Relaxed structures from a DFT study of interstitial H at the perfect screw dislocation in Si (Fd-3m)

They can include metastable forms and reference structures, such as a clean host or a free molecule. Learned potentials proposed many of the starting structures, and made any amorphous part.

The defect in the dipole's cell (HSi576, net moment 1 μB), relaxed in r2SCAN:
577
Lattice="20.3435 -18.8596 1.9249 19.8426 18.8596 -1.9245 0 0 15.3992" pbc="T T T"
Si 28.89 9.815 -0.96
Si 13.284 8.966 -0.687
Si 26.657 9.073 -0.732
Si 13.279 6.611 -0.623
Si 15.503 9.775 -0.55
Si 24.412 13.011 -0.576
Si 17.763 5.877 -0.458
Si 24.437 5.93 -0.532
Si 19.973 9.041 -0.492
Si 22.195 9.846 -0.535
Si 15.502 12.133 -0.518
Si 22.189 12.204 -0.484
Si 19.981 6.685 -0.449
Si 17.721 12.935 -0.443
Si 17.791 3.523 -0.318
Si 17.699 15.29 -0.313
Si 19.91 16.106 -0.292
Si 15.734 0.363 -0.026
Si 39.058 0.387 0.011
Si 19.85 18.458 -0.046
Si 13.57 -0.453 0.05
Si 5.598 0.442 0.081
Si 24.651 -3.497 0.403
Si 13.504 -2.812 0.36
Si 5.487 2.787 0.358
Si 34.513 3.468 0.379
Si 26.878 -2.693 0.547
Si 32.289 2.646 0.493
Si 11.319 -3.702 0.643
Si 7.718 3.51 0.608
Si 11.307 -6.021 0.717
Si 7.711 5.885 0.705
Si 29.142 -6.663 0.847
Si 30.015 6.663 0.837
Si 29.144 -9.029 0.923
Si 30.02 9.024 0.916
Si 9.055 -6.686 1.041
Si 9.925 9.018 0.974
Si 9.925 6.654 1.052
Si 31.352 -5.882 1.188
Si 27.758 3.637 1.22
Si 27.77 5.971 1.163
Si 12.16 9.765 1.191
Si 25.545 9.852 1.237
Si 31.337 -3.498 1.288
Si 14.41 5.843 1.347
Si 25.545 12.216 1.299
Si 6.764 -2.664 1.377
Si 12.204 2.678 1.351
Si 16.631 6.646 1.44
Si 23.322 6.709 1.405
Si 16.626 9.003 1.39
Si 23.317 9.066 1.373
Si 18.846 9.807 1.432
Si 14.378 12.917 1.394
Si 4.545 -3.486 1.499
Si 33.575 -2.796 1.531
Si 25.565 2.796 1.529
Si 14.425 3.486 1.494
Si 21.103 5.905 1.483
Si 18.839 12.163 1.474
Si 21.056 12.969 1.464
Si 10.286 -0.549 1.603
Si 18.915 2.736 1.64
Si 21.127 3.549 1.616
Si 21.029 15.323 1.603
H 29.029 0.216 1.678
Si 33.441 -0.453 1.802
Si 23.369 -0.378 1.925
Si 2.197 0.418 1.905
Si 12.405 0.354 1.884
Si 18.986 0.386 1.908
Si 25.546 0.446 1.867
Si 35.677 0.36 1.907
Si 16.78 -0.432 1.957
Si 6.678 -0.339 2.027
Si 19.157 -16.121 2.178
Si 21.368 -15.305 2.2
Si 21.282 -3.537 2.214
Si 16.832 -2.785 2.188
Si 21.348 -12.949 2.332
Si 19.089 -6.699 2.339
Si 14.619 -3.59 2.291
Si 23.495 -2.722 2.264
Si 35.647 2.704 2.256
Si 4.361 3.576 2.284
Si 16.878 -12.221 2.369
Si 23.566 -12.146 2.408
Si 16.874 -9.862 2.421
Si 23.566 -9.788 2.442
Si 19.096 -9.056 2.381
Si 14.631 -5.945 2.419
Si 21.308 -5.892 2.352
Si 14.653 -13.027 2.456
Si 25.791 -6.623 2.52
Si 10.154 -2.773 2.511
Si 12.412 -9.093 2.619
Si 25.786 -8.98 2.581
Si 12.416 -6.744 2.628
Si 28.039 -3.481 2.604
Si 31.152 3.468 2.55
Si 28.028 -5.854 2.713
Si 8.813 2.868 2.655
Si 31.148 5.838 2.688
Si 8.712 0.562 2.931
Si 28.893 9.825 2.895
Si 7.935 -5.867 3.033
Si 11.059 5.85 3.044
Si 32.505 -6.742 3.106
Si 28.904 2.866 3.095
Si 26.664 6.707 3.144
Si 26.663 9.067 3.135
Si 7.947 -3.498 3.153
Si 28.749 0.552 3.23
Si 11.061 3.483 3.184
Si 13.284 6.633 3.229
Si 13.279 8.994 3.163
Si 30.242 -2.752 3.259
Si 24.439 5.931 3.327
Si 15.504 9.781 3.298
Si 22.191 9.839 3.311
Si 15.498 12.138 3.329
Si 24.408 13.001 3.262
Si 34.707 -3.586 3.448
Si 17.756 5.87 3.388
Si 19.975 6.678 3.397
Si 19.97 9.034 3.355
Si 22.187 12.197 3.362
Si 17.717 12.942 3.406
Si 3.395 -2.717 3.48
Si 15.564 2.697 3.476
Si 17.78 3.513 3.527
Si 24.453 3.577 3.456
Si 17.695 15.298 3.537
Si 36.921 -2.783 3.551
Si 22.243 2.768 3.563
Si 19.906 16.109 3.561
Si 3.244 -0.377 3.818
Si 26.691 -0.365 3.823
Si 36.867 -0.429 3.777
Si 15.605 0.355 3.831
Si 22.296 0.417 3.83
Si 39.077 0.386 3.83
Si 19.835 18.46 3.822
Si 13.38 -0.46 3.932
Si 20.105 -0.402 3.858
Si 5.408 0.437 3.897
Si 32.487 0.36 3.874
Si 22.494 -16.092 4.099
Si 18.025 -15.346 4.134
Si 17.951 -3.57 4.128
Si 20.162 -2.754 4.108
Si 13.49 -2.804 4.209
Si 5.473 2.796 4.209
Si 34.519 3.487 4.247
Si 18.004 -12.989 4.273
Si 24.687 -12.93 4.336
Si 20.224 -12.181 4.265
Si 20.218 -9.824 4.308
Si 15.754 -6.728 4.331
Si 22.433 -6.662 4.303
Si 17.972 -5.925 4.258
Si 24.627 -3.498 4.257
Si 30.412 -0.582 4.326
Si 13.536 -12.247 4.43
Si 15.755 -9.086 4.362
Si 22.44 -9.02 4.352
Si 24.655 -5.858 4.403
Si 26.846 -2.692 4.396
Si 32.298 2.683 4.389
Si 26.91 -12.149 4.508
Si 13.536 -9.893 4.497
Si 26.911 -9.794 4.522
Si 11.258 -3.527 4.457
Si 7.658 3.685 4.495
Si 11.265 -5.902 4.553
Si 7.67 6.004 4.57
Si 29.149 -6.685 4.699
Si 30.016 6.647 4.683
Si 29.14 -9.044 4.77
Si 9.931 9.023 4.825
Si 30.019 9.012 4.76
Si 9.05 -6.67 4.899
Si 9.923 6.666 4.897
Si 31.403 -6.028 5.024
Si 27.795 5.896 5.035
Si 31.414 -3.709 5.106
Si 27.801 3.526 5.128
Si 12.164 9.765 5.068
Si 25.531 9.87 5.08
Si 25.531 12.225 5.149
Si 6.773 -2.695 5.197
Si 12.213 2.649 5.228
Si 14.408 5.831 5.194
Si 16.626 9 5.238
Si 23.311 9.068 5.222
Si 4.551 -3.502 5.336
Si 14.433 3.469 5.346
Si 21.095 5.908 5.331
Si 16.63 6.641 5.29
Si 23.313 6.711 5.255
Si 18.847 9.807 5.279
Si 18.842 12.164 5.32
Si 14.386 12.911 5.253
Si 21.062 12.973 5.31
Si 33.598 -2.81 5.384
Si 25.571 2.786 5.387
Si 21.039 15.33 5.448
Si 8.691 0.532 5.452
Si 18.905 2.737 5.486
Si 21.116 3.553 5.464
Si 33.672 -0.45 5.695
Si 6.572 -0.371 5.731
Si 18.97 0.385 5.731
Si 25.618 0.443 5.726
Si 16.78 -0.434 5.758
Si 23.416 -0.376 5.789
Si 2.198 0.417 5.801
Si 35.837 0.361 5.769
Si 12.3 0.323 5.877
Si 19.162 -16.124 6.02
Si 21.375 -15.314 6.044
Si 16.824 -2.785 6.028
Si 14.614 -3.595 6.135
Si 21.282 -3.533 6.07
Si 23.495 -2.719 6.126
Si 35.677 2.702 6.102
Si 4.358 3.574 6.139
Si 21.352 -12.958 6.179
Si 16.882 -12.213 6.223
Si 19.097 -9.052 6.233
Si 19.09 -6.696 6.193
Si 21.309 -5.889 6.205
Si 14.66 -13.016 6.32
Si 23.571 -12.156 6.258
Si 16.876 -9.856 6.274
Si 23.564 -9.8 6.291
Si 14.63 -5.95 6.26
Si 12.406 -9.091 6.441
Si 25.791 -9.019 6.425
Si 12.407 -6.734 6.429
Si 25.785 -6.658 6.364
Si 28.01 -3.517 6.431
Si 8.822 2.754 6.362
Si 31.124 3.477 6.43
Si 10.164 -2.883 6.503
Si 31.135 5.848 6.549
Si 28.012 -5.881 6.557
Si 28.889 9.816 6.738
Si 10.267 -0.578 6.781
Si 30.408 -0.621 6.776
Si 7.917 -5.863 6.89
Si 11.042 5.845 6.888
Si 32.512 -6.745 7.004
Si 7.916 -3.497 7.031
Si 30.265 -2.929 6.967
Si 11.03 3.477 7.006
Si 26.646 6.734 6.957
Si 13.287 8.96 7.013
Si 26.653 9.081 6.964
Si 28.914 2.751 7.061
Si 13.28 6.606 7.076
Si 15.505 9.771 7.149
Si 24.41 13.014 7.119
Si 17.761 5.878 7.24
Si 24.432 5.932 7.171
Si 19.978 6.686 7.249
Si 19.971 9.042 7.206
Si 22.192 9.848 7.163
Si 15.506 12.128 7.181
Si 22.187 12.206 7.214
Si 34.717 -3.595 7.303
Si 3.414 -2.716 7.321
Si 15.579 2.706 7.334
Si 24.444 3.577 7.303
Si 17.724 12.933 7.256
Si 36.926 -2.785 7.411
Si 22.232 2.769 7.407
Si 17.788 3.523 7.381
Si 17.704 15.287 7.387
Si 19.914 16.105 7.408
Si 32.435 0.318 7.595
Si 13.569 -0.452 7.748
Si 3.372 -0.374 7.676
Si 20.062 -0.403 7.698
Si 26.66 -0.379 7.729
Si 36.893 -0.435 7.675
Si 15.734 0.365 7.671
Si 22.26 0.417 7.658
Si 39.076 0.388 7.704
Si 19.857 18.457 7.654
Si 5.597 0.442 7.779
Si 22.489 -16.09 7.958
Si 18.043 -15.338 7.981
Si 17.939 -3.566 7.976
Si 20.149 -2.754 7.956
Si 28.78 0.531 7.995
Si 18.014 -12.984 8.121
Si 20.231 -12.179 8.112
Si 17.963 -5.922 8.108
Si 24.638 -3.508 8.104
Si 13.504 -2.811 8.059
Si 5.486 2.786 8.057
Si 34.529 3.472 8.084
Si 24.689 -12.93 8.195
Si 20.222 -9.824 8.156
Si 15.75 -9.083 8.214
Si 22.443 -9.021 8.2
Si 15.744 -6.725 8.183
Si 22.436 -6.664 8.152
Si 24.658 -5.866 8.247
Si 32.312 2.649 8.207
Si 13.524 -12.232 8.284
Si 13.523 -9.867 8.346
Si 11.319 -3.701 8.342
Si 26.859 -2.703 8.252
Si 7.718 3.508 8.308
Si 26.905 -12.132 8.406
Si 26.908 -9.782 8.4
Si 11.306 -6.021 8.415
Si 7.71 5.882 8.405
Si 29.149 -6.681 8.548
Si 30.014 6.673 8.538
Si 29.145 -9.043 8.623
Si 30.021 9.032 8.615
Si 9.054 -6.685 8.739
Si 9.927 9.012 8.676
Si 9.926 6.649 8.753
Si 31.375 -5.941 8.888
Si 27.75 3.684 8.927
Si 27.761 6.006 8.861
Si 12.166 9.747 8.898
Si 25.539 9.866 8.93
Si 31.378 -3.583 8.979
Si 14.409 5.844 9.05
Si 25.541 12.226 8.995
Si 6.763 -2.663 9.076
Si 12.204 2.678 9.052
Si 16.631 6.646 9.141
Si 23.316 6.714 9.104
Si 16.626 9.002 9.092
Si 23.315 9.071 9.071
Si 18.846 9.807 9.133
Si 14.385 12.906 9.096
Si 4.543 -3.483 9.196
Si 33.596 -2.811 9.231
Si 25.565 2.796 9.23
Si 14.425 3.487 9.195
Si 21.098 5.909 9.182
Si 18.838 12.163 9.177
Si 21.056 12.97 9.164
Si 10.286 -0.548 9.302
Si 18.91 2.738 9.34
Si 21.12 3.553 9.316
Si 21.029 15.323 9.305
Si 33.532 -0.463 9.511
Si 23.334 -0.38 9.627
Si 2.202 0.418 9.605
Si 12.405 0.355 9.584
Si 18.973 0.387 9.613
Si 25.502 0.437 9.56
Si 35.74 0.359 9.607
Si 16.771 -0.431 9.659
Si 6.676 -0.338 9.726
Si 19.163 -16.12 9.875
Si 21.372 -15.304 9.899
Si 21.276 -3.539 9.914
Si 16.829 -2.784 9.889
Si 21.349 -12.949 10.031
Si 19.088 -6.7 10.039
Si 14.618 -3.589 9.991
Si 23.486 -2.722 9.963
Si 35.667 2.703 9.956
Si 4.362 3.576 9.984
Si 16.883 -12.219 10.07
Si 23.567 -12.147 10.108
Si 16.875 -9.861 10.121
Si 23.566 -9.79 10.141
Si 19.097 -9.056 10.081
Si 14.631 -5.943 10.119
Si 21.306 -5.893 10.052
Si 14.66 -13.024 10.159
Si 25.791 -6.63 10.218
Si 10.155 -2.772 10.21
Si 31.158 3.491 10.243
Si 12.413 -9.089 10.318
Si 25.786 -8.985 10.28
Si 12.416 -6.741 10.328
Si 28.042 -3.5 10.288
Si 28.028 -5.867 10.407
Si 8.813 2.868 10.356
Si 31.153 5.855 10.387
Si 28.805 0.567 10.502
Si 8.71 0.562 10.631
Si 28.892 9.834 10.593
Si 7.934 -5.864 10.731
Si 11.059 5.849 10.747
Si 32.518 -6.766 10.817
Si 28.911 2.876 10.764
Si 26.648 6.746 10.831
Si 26.655 9.095 10.829
Si 7.946 -3.495 10.852
Si 30.268 -2.809 10.892
Si 11.061 3.483 10.885
Si 13.284 6.632 10.936
Si 13.279 8.994 10.875
Si 24.435 5.938 11.024
Si 15.505 9.78 11.002
Si 22.191 9.841 11.012
Si 15.498 12.136 11.035
Si 24.408 13.001 10.964
Si 17.755 5.871 11.09
Si 19.974 6.68 11.099
Si 19.97 9.036 11.056
Si 22.186 12.198 11.063
Si 17.717 12.941 11.11
Si 34.718 -3.598 11.15
Si 3.395 -2.717 11.181
Si 15.563 2.698 11.177
Si 17.779 3.514 11.229
Si 24.45 3.582 11.151
Si 17.693 15.297 11.244
Si 36.929 -2.787 11.253
Si 22.24 2.773 11.26
Si 19.905 16.109 11.265
Si 26.776 -0.335 11.43
Si 3.243 -0.377 11.521
Si 36.892 -0.434 11.487
Si 15.603 0.357 11.535
Si 22.281 0.423 11.531
Si 32.542 0.364 11.526
Si 39.093 0.385 11.536
Si 19.835 18.459 11.534
Si 13.379 -0.458 11.633
Si 20.095 -0.401 11.56
Si 5.407 0.437 11.599
Si 30.437 -0.582 11.718
Si 22.496 -16.092 11.799
Si 18.038 -15.342 11.834
Si 17.951 -3.568 11.828
Si 20.162 -2.752 11.809
Si 24.64 -3.484 11.947
Si 13.49 -2.802 11.909
Si 5.473 2.796 11.91
Si 34.531 3.491 11.94
Si 18.01 -12.986 11.973
Si 24.688 -12.93 12.036
Si 20.23 -12.178 11.966
Si 20.222 -9.82 12.008
Si 15.756 -6.725 12.031
Si 22.44 -6.656 12.001
Si 17.974 -5.923 11.958
Si 13.541 -12.239 12.129
Si 15.758 -9.081 12.062
Si 22.444 -9.015 12.051
Si 24.663 -5.848 12.098
Si 26.861 -2.663 12.066
Si 32.312 2.685 12.067
Si 26.911 -12.15 12.208
Si 13.54 -9.886 12.197
Si 26.911 -9.795 12.222
Si 11.258 -3.524 12.157
Si 7.658 3.686 12.195
Si 11.266 -5.898 12.252
Si 7.67 6.005 12.271
Si 29.149 -6.687 12.397
Si 30.019 6.664 12.376
Si 29.14 -9.045 12.469
Si 9.929 9.028 12.527
Si 30.02 9.024 12.457
Si 9.05 -6.664 12.598
Si 9.922 6.669 12.598
Si 31.403 -6.028 12.719
Si 27.787 5.938 12.702
Si 31.411 -3.709 12.79
Si 27.786 3.586 12.761
Si 12.157 9.781 12.774
Si 25.531 9.872 12.786
Si 6.773 -2.695 12.897
Si 12.214 2.648 12.93
Si 14.409 5.831 12.898
Si 16.627 9 12.941
Si 23.312 9.069 12.923
Si 25.531 12.226 12.853
Si 4.551 -3.502 13.037
Si 14.433 3.469 13.049
Si 21.096 5.909 13.032
Si 16.631 6.641 12.993
Si 23.314 6.713 12.955
Si 18.848 9.807 12.982
Si 18.843 12.164 13.023
Si 14.38 12.917 12.955
Si 21.063 12.973 13.012
Si 33.595 -2.813 13.074
Si 25.58 2.797 13.074
Si 8.691 0.532 13.152
Si 18.907 2.738 13.187
Si 21.117 3.554 13.164
Si 21.039 15.33 13.15
Si 33.669 -0.453 13.381
Si 6.572 -0.371 13.432
Si 18.972 0.386 13.437
Si 25.672 0.448 13.361
Si 16.781 -0.433 13.462
Si 23.45 -0.366 13.458
Si 2.198 0.416 13.507
Si 35.834 0.361 13.464
Si 12.3 0.324 13.579
Si 19.168 -16.124 13.723
Si 21.378 -15.313 13.746
Si 16.826 -2.784 13.729
Si 14.616 -3.592 13.835
Si 21.293 -3.527 13.767
Si 23.51 -2.709 13.818
Si 35.675 2.701 13.8
Si 4.358 3.575 13.84
Si 21.355 -12.956 13.88
Si 16.886 -12.209 13.921
Si 19.101 -9.048 13.933
Si 19.095 -6.692 13.893
Si 21.315 -5.883 13.903
Si 14.665 -13.011 14.017
Si 23.573 -12.153 13.958
Si 16.88 -9.852 13.973
Si 23.566 -9.797 13.991
Si 14.632 -5.946 13.96
Si 12.409 -9.084 14.139
Si 25.793 -9.014 14.124
Si 12.409 -6.728 14.129
Si 25.787 -6.652 14.061
Si 28.007 -3.502 14.107
Si 8.822 2.755 14.062
Si 31.141 3.497 14.099
Si 28.011 -5.868 14.249
Si 10.164 -2.882 14.204
Si 30.396 -0.594 14.179
Si 31.14 5.861 14.239
Si 10.266 -0.577 14.482
Si 7.918 -5.862 14.591
Si 30.248 -2.874 14.619
Si 11.042 5.846 14.588
Si 32.499 -6.721 14.713
Si 7.916 -3.497 14.731
Si 28.907 2.836 14.665
Si 11.029 3.478 14.706
Si 26.654 6.723 14.659
Si 34.703 -3.588 15.004
Si 3.414 -2.718 15.024
Si 15.581 2.705 15.035
Si 24.451 3.576 14.996
Si 36.915 -2.782 15.113
Si 22.239 2.768 15.104
Si 32.369 0.324 15.234
Si 28.752 0.592 15.224
Si 22.297 0.416 15.346
Si 3.374 -0.375 15.379
Si 20.088 -0.401 15.393
Si 26.659 -0.374 15.396
Si 36.866 -0.432 15.385
Si 22.49 -16.09 15.661
Si 18.042 -15.338 15.68
Si 17.946 -3.563 15.675
Si 20.158 -2.751 15.654
Si 18.014 -12.984 15.821
Si 20.232 -12.177 15.812
Si 17.967 -5.919 15.807
Si 24.69 -12.928 15.895
Si 20.224 -9.821 15.856
Si 15.753 -9.079 15.913
Si 22.445 -9.016 15.9
Si 15.748 -6.722 15.882
Si 22.441 -6.659 15.851
Si 24.664 -5.858 15.946
Si 13.528 -12.223 15.979
Si 13.526 -9.86 16.043
Si 26.905 -12.127 16.106
Si 26.909 -9.776 16.1
